Relaxed structures: Pm-3m Pd3Sn(110) on I-42d ZnGeAs2(110)

2 cells of Pd3Sn(110) on 1 of ZnGeAs2(110), with [1-1-1] along [1-11]; the film is strained by +0.1% and −1.1% in the plane and +0.6% along its normal. The learned potential PET-MAD placed the film on the substrate, for up to three pairs of terminations. DFT then relaxed up to 6 Å on each side of the interface, with the rest of the substrate held and the rest of the film rigid, and the same atoms of each slab alone.

The interface (24 As, 12 Ge, 30 Pd, 10 Sn and 12 Zn atoms), relaxed in r2SCAN+rVV10:
88
Lattice="6.8673 0 0 -2.2105 6.5018 0 0 0 50.4" pbc="T T F"
As 1.345 3.976 6.783
As 5.852 0.654 7.016
Zn -0.749 3.065 7.555
Ge 1.511 6.154 7.579
Zn 2.263 3.311 9.004
As 2.325 0.848 9.129
Ge -2.172 6.493 9.113
As 4.605 4.05 9.154
As 5.754 0.795 11.137
Ge 5.752 3.236 11.141
As 1.192 4.051 11.117
Zn 1.238 6.501 11.151
Zn 0 0 13.135
As 2.3 0.815 13.138
Ge 2.328 3.251 13.135
As 4.626 4.062 13.133
Ge 3.434 0 15.134
As 5.731 0.811 15.137
Zn -1.105 3.251 15.134
As 1.195 4.066 15.132
Ge 0 0 17.134
As 2.297 0.811 17.131
Zn 2.328 3.251 17.134
As 4.629 4.066 17.136
Zn 3.434 0 19.133
As 5.734 0.815 19.131
Ge -1.105 3.251 19.133
As 1.192 4.062 19.136
Zn 0 0 21.133
As 2.3 0.815 21.135
Ge 2.328 3.251 21.133
As 4.626 4.062 21.13
Ge 3.434 0 23.132
As 5.731 0.811 23.134
Zn -1.105 3.251 23.132
As 1.195 4.066 23.129
As 2.275 0.842 25.099
Zn 2.341 3.279 25.138
As 4.643 4.066 25.113
Ge 4.643 6.5 25.152
Zn 1.249 6.488 27.008
Ge -1.026 3.243 27.06
As 5.753 0.804 27.193
As 1.249 4.08 27.169
As 2.456 0.803 29.118
As 4.724 4.048 29.081
Zn 0.106 0.013 29.21
Ge 2.351 3.256 29.197
Pd 1.022 1.84 30.917
Pd 3.188 4.904 30.95
Pd 3.254 0.106 31.24
Pd 5.558 3.367 31.217
Sn 5.518 0.954 32.34
Sn 0.943 4.199 32.439
Pd -1.388 5.876 32.369
Pd 3.214 2.578 32.528
Pd 0.839 1.796 33.802
Pd 3.195 5.08 33.806
Pd 3.11 0.145 33.91
Pd 5.486 3.461 33.895
Pd 5.441 0.984 35.236
Sn 3.177 2.609 35.262
Pd 0.929 4.217 35.264
Sn -1.375 5.866 35.25
Pd 3.149 0.168 36.669
Pd 0.879 1.793 36.669
Pd 5.477 3.419 36.669
Pd 3.208 5.044 36.669
Sn 5.448 0.98 38.089
Pd 3.178 2.606 38.089
Sn 0.909 4.231 38.089
Pd -1.361 5.857 38.089
Pd 3.149 0.167 39.505
Pd 0.881 1.793 39.505
Pd 5.478 3.418 39.505
Pd 3.21 5.044 39.505
Pd 5.449 0.981 40.891
Sn 3.179 2.605 40.891
Pd 0.91 4.232 40.891
Sn -1.36 5.856 40.891
Pd 3.16 0.16 42.351
Pd 0.867 1.802 42.352
Pd 5.489 3.411 42.351
Pd 3.196 5.053 42.352
Sn 5.445 0.981 43.65
Pd 3.177 2.607 43.618
Sn 0.906 4.232 43.65
Pd -1.362 5.858 43.618

The strained slab of Pm-3m Pd3Sn(110) alone (30 Pd and 10 Sn atoms), relaxed in r2SCAN+rVV10:
40
Lattice="6.8673 0 0 -2.2105 6.5018 0 0 0 25.6" pbc="T T F"
Pd 3.171 0.172 6.563
Pd 0.912 1.795 6.562
Pd 5.501 3.426 6.563
Pd 3.238 5.043 6.562
Sn 5.474 0.984 7.77
Sn 0.935 4.235 7.772
Pd 3.207 2.608 7.865
Pd -1.337 5.862 7.865
Pd 3.172 0.172 9.27
Pd 0.907 1.798 9.269
Pd 5.502 3.425 9.27
Pd 3.233 5.046 9.269
Pd 5.473 0.985 10.641
Pd 0.934 4.236 10.645
Sn 3.204 2.61 10.655
Sn -1.336 5.862 10.655
Pd 3.174 0.173 12.061
Pd 0.904 1.798 12.061
Pd 5.502 3.424 12.061
Pd 3.233 5.049 12.061
Sn 5.473 0.985 13.481
Pd 3.203 2.611 13.481
Sn 0.934 4.236 13.481
Pd -1.336 5.862 13.481
Pd 3.174 0.172 14.896
Pd 0.906 1.798 14.897
Pd 5.503 3.423 14.896
Pd 3.235 5.049 14.897
Pd 5.474 0.987 16.282
Sn 3.204 2.61 16.282
Pd 0.935 4.237 16.282
Sn -1.335 5.861 16.282
Pd 3.185 0.165 17.743
Pd 0.892 1.807 17.744
Pd 5.514 3.416 17.743
Pd 3.221 5.058 17.744
Sn 5.47 0.987 19.042
Pd 3.202 2.612 19.009
Sn 0.931 4.237 19.042
Pd -1.337 5.863 19.009

The interface (24 As, 12 Ge, 30 Pd, 10 Sn and 12 Zn atoms), relaxed in r2SCAN+rVV10:
88
Lattice="6.8673 0 0 -2.2105 6.5018 0 0 0 50.4" pbc="T T F"
As 1.345 3.976 6.555
As 5.852 0.654 6.789
Zn -0.749 3.065 7.328
Ge 1.511 6.154 7.351
Zn 2.263 3.311 8.777
As 2.325 0.848 8.901
As 4.605 4.05 8.926
Ge -2.172 6.493 8.885
As 5.754 0.795 10.909
Ge 5.752 3.236 10.913
As 1.192 4.051 10.889
Zn 1.238 6.501 10.923
Zn 0 0 12.907
As 2.3 0.815 12.91
Ge 2.328 3.251 12.907
As 4.626 4.062 12.905
Ge 3.434 0 14.907
As 5.731 0.811 14.909
Zn -1.105 3.251 14.907
As 1.195 4.066 14.904
Ge 0 0 16.906
As 2.297 0.811 16.904
Zn 2.328 3.251 16.906
As 4.629 4.066 16.909
Zn 3.434 0 18.905
As 5.734 0.815 18.903
Ge -1.105 3.251 18.905
As 1.192 4.062 18.908
Zn 0 0 20.905
As 2.3 0.815 20.907
Ge 2.328 3.251 20.905
As 4.626 4.062 20.902
Ge 3.434 0 22.904
As 5.731 0.811 22.907
Zn -1.105 3.251 22.904
As 1.195 4.066 22.902
Zn 2.366 3.246 24.839
Ge 0.019 0.013 24.926
As 2.322 0.823 24.904
As 4.64 4.077 24.917
As 1.191 4.061 26.786
Ge -1.112 3.278 26.941
Zn 1.282 6.465 26.874
As 5.785 0.826 26.994
Ge 2.205 3.275 28.845
Zn 0.27 0.034 28.923
As 2.588 0.879 28.977
As 4.607 4.116 28.989
Pd 4.835 0.643 30.102
Pd 0.189 3.916 30.121
Pd 4.605 3.208 31.322
Pd 0 6.493 31.266
Sn 0.05 1.628 31.492
Sn 2.325 4.828 31.486
Pd 4.62 5.658 32.744
Pd 2.312 2.413 32.81
Pd 4.554 0.771 32.857
Pd 0.042 4.085 32.909
Pd 0.022 1.579 34.221
Sn 4.624 3.22 34.235
Sn 0.069 6.465 34.242
Pd 2.385 4.837 34.268
Pd 4.678 5.653 35.637
Pd 4.608 0.775 35.657
Pd 2.334 2.385 35.656
Pd 0.071 4.004 35.686
Sn 0.03 1.585 37.066
Pd 4.628 3.211 37.066
Sn 2.358 4.836 37.066
Pd 0.089 6.462 37.066
Pd 4.598 0.773 38.487
Pd 2.329 2.398 38.487
Pd 0.059 4.024 38.487
Pd 4.657 5.649 38.487
Pd 0.042 1.578 39.904
Sn 4.611 3.221 39.882
Pd 2.37 4.829 39.904
Sn 0.072 6.472 39.882
Pd 4.558 0.802 41.223
Pd 0.019 4.053 41.223
Pd 2.273 2.438 41.38
Pd 4.601 5.689 41.38
Pd 4.618 3.219 42.623
Pd 0.079 6.47 42.623
Sn 0.07 1.555 42.751
Sn 2.398 4.806 42.751
Pd 4.688 0.706 43.879
Pd 0.149 3.957 43.879

The strained slab of Pm-3m Pd3Sn(110) alone (30 Pd and 10 Sn atoms), relaxed in r2SCAN+rVV10:
40
Lattice="6.8673 0 0 -2.2105 6.5018 0 0 0 26.88" pbc="T T F"
Pd 4.706 0.739 6.649
Pd 0.167 3.991 6.649
Sn 0.096 1.581 7.775
Pd 4.64 3.245 7.837
Sn 2.425 4.832 7.775
Pd 0.101 6.497 7.836
Pd 2.306 2.458 9.115
Pd 4.634 5.709 9.114
Pd 4.577 0.831 9.289
Pd 0.038 4.083 9.289
Pd 0.064 1.604 10.601
Sn 4.639 3.246 10.615
Pd 2.393 4.855 10.601
Sn 0.101 6.497 10.615
Pd 4.638 0.788 12.045
Pd 2.37 2.412 12.003
Pd 0.099 4.039 12.045
Pd 4.699 5.663 12.003
Sn 0.056 1.61 13.429
Pd 4.654 3.235 13.429
Sn 2.385 4.861 13.429
Pd 0.115 6.486 13.429
Pd 4.625 0.797 14.849
Pd 2.355 2.423 14.849
Pd 0.086 4.048 14.849
Pd 4.684 5.674 14.849
Sn 4.637 3.246 16.244
Sn 0.098 6.497 16.244
Pd 0.068 1.603 16.266
Pd 2.396 4.853 16.266
Pd 4.585 0.827 17.585
Pd 0.046 4.078 17.585
Pd 2.299 2.463 17.743
Pd 4.628 5.714 17.743
Pd 4.644 3.243 18.986
Pd 0.105 6.494 18.986
Sn 0.096 1.58 19.114
Sn 2.425 4.831 19.114
Pd 4.715 0.731 20.241
Pd 0.176 3.982 20.241

The interface (24 As, 12 Ge, 30 Pd, 10 Sn and 12 Zn atoms), relaxed in r2SCAN+rVV10:
88
Lattice="6.8673 0 0 -2.2105 6.5018 0 0 0 50.4" pbc="T T F"
As 1.345 3.976 6.787
As 5.852 0.654 7.021
Zn -0.749 3.065 7.56
Ge 1.511 6.154 7.583
Zn 2.263 3.311 9.009
As 2.325 0.848 9.134
Ge -2.172 6.493 9.118
As 4.605 4.05 9.159
As 5.754 0.795 11.142
Ge 5.752 3.236 11.146
As 1.192 4.051 11.121
Zn 1.238 6.501 11.156
Zn 0 0 13.14
As 2.3 0.815 13.142
Ge 2.328 3.251 13.14
As 4.626 4.062 13.137
Ge 3.434 0 15.139
As 5.731 0.811 15.142
Zn -1.105 3.251 15.139
As 1.195 4.066 15.137
Ge 0 0 17.139
As 2.297 0.811 17.136
Zn 2.328 3.251 17.139
As 4.629 4.066 17.141
Zn 3.434 0 19.138
As 5.734 0.815 19.135
Ge -1.105 3.251 19.138
As 1.192 4.062 19.14
Zn 0 0 21.137
As 2.3 0.815 21.14
Ge 2.328 3.251 21.137
As 4.626 4.062 21.135
Ge 3.434 0 23.137
As 5.731 0.811 23.139
Zn -1.105 3.251 23.137
As 1.195 4.066 23.134
As 2.274 0.83 25.096
As 4.621 4.065 25.086
Zn 2.324 3.266 25.169
Ge 4.642 6.495 25.172
Ge -1.034 3.212 27.001
Zn 1.277 6.447 26.964
As 5.75 0.785 27.23
As 1.231 4.05 27.219
As 2.265 0.82 28.911
As 4.595 4.11 28.898
Ge 2.269 3.266 29.34
Zn 6.791 0.075 29.456
Pd 0.997 1.839 30.988
Pd 3.208 4.963 31.032
Sn 3.337 0.082 31.182
Sn 5.636 3.306 31.19
Pd 5.576 0.924 32.41
Pd -1.274 5.81 32.375
Pd 3.297 2.552 32.487
Pd 0.986 4.179 32.492
Pd 3.248 0.115 33.903
Sn 0.99 1.726 33.899
Pd 5.576 3.373 33.925
Sn 3.326 4.995 33.908
Pd 5.56 0.921 35.289
Pd 3.283 2.545 35.331
Pd 1.024 4.174 35.312
Pd -1.252 5.809 35.309
Sn 3.256 0.114 36.721
Pd 0.986 1.74 36.721
Sn 5.584 3.365 36.721
Pd 3.314 4.99 36.721
Pd 5.554 0.927 38.141
Pd 3.285 2.552 38.141
Pd 1.016 4.178 38.141
Pd -1.254 5.803 38.141
Sn 0.987 1.738 39.546
Sn 3.315 4.989 39.546
Pd 3.256 0.113 39.553
Pd 5.585 3.364 39.553
Pd 5.547 0.933 40.921
Pd 3.292 2.549 40.916
Pd 1.008 4.184 40.921
Pd -1.247 5.8 40.916
Pd 0.989 1.736 42.306
Pd 3.317 4.987 42.306
Sn 3.26 0.11 42.46
Sn 5.589 3.361 42.46
Pd 5.563 0.919 43.642
Pd 3.291 2.548 43.637
Pd 1.024 4.17 43.642
Pd -1.248 5.799 43.637

The strained slab of Pm-3m Pd3Sn(110) alone (30 Pd and 10 Sn atoms), relaxed in r2SCAN+rVV10:
40
Lattice="6.8673 0 0 -2.2105 6.5018 0 0 0 25.6" pbc="T T F"
Sn 3.293 0.082 6.566
Pd 1.024 1.707 6.563
Sn 5.622 3.333 6.566
Pd 3.352 4.958 6.563
Pd 5.586 0.899 7.848
Pd 3.329 2.515 7.848
Pd 1.047 4.15 7.848
Pd -1.209 5.766 7.848
Pd 3.294 0.082 9.313
Sn 1.024 1.707 9.309
Pd 5.622 3.333 9.313
Sn 3.352 4.958 9.309
Pd 5.594 0.893 10.702
Pd 3.321 2.521 10.702
Pd 1.056 4.144 10.702
Pd -1.218 5.772 10.702
Sn 3.293 0.082 12.12
Pd 1.024 1.707 12.12
Sn 5.622 3.333 12.12
Pd 3.352 4.958 12.12
Pd 5.593 0.894 13.54
Pd 3.323 2.52 13.54
Pd 1.054 4.145 13.54
Pd -1.216 5.771 13.54
Sn 1.025 1.706 14.946
Sn 3.353 4.957 14.946
Pd 3.294 0.081 14.952
Pd 5.623 3.332 14.952
Pd 5.585 0.9 16.32
Pd 3.33 2.516 16.316
Pd 1.046 4.151 16.32
Pd -1.209 5.767 16.316
Pd 1.027 1.704 17.705
Pd 3.355 4.955 17.705
Sn 3.299 0.078 17.859
Sn 5.627 3.329 17.859
Pd 5.601 0.886 19.041
Pd 3.329 2.516 19.036
Pd 1.062 4.137 19.041
Pd -1.21 5.767 19.036
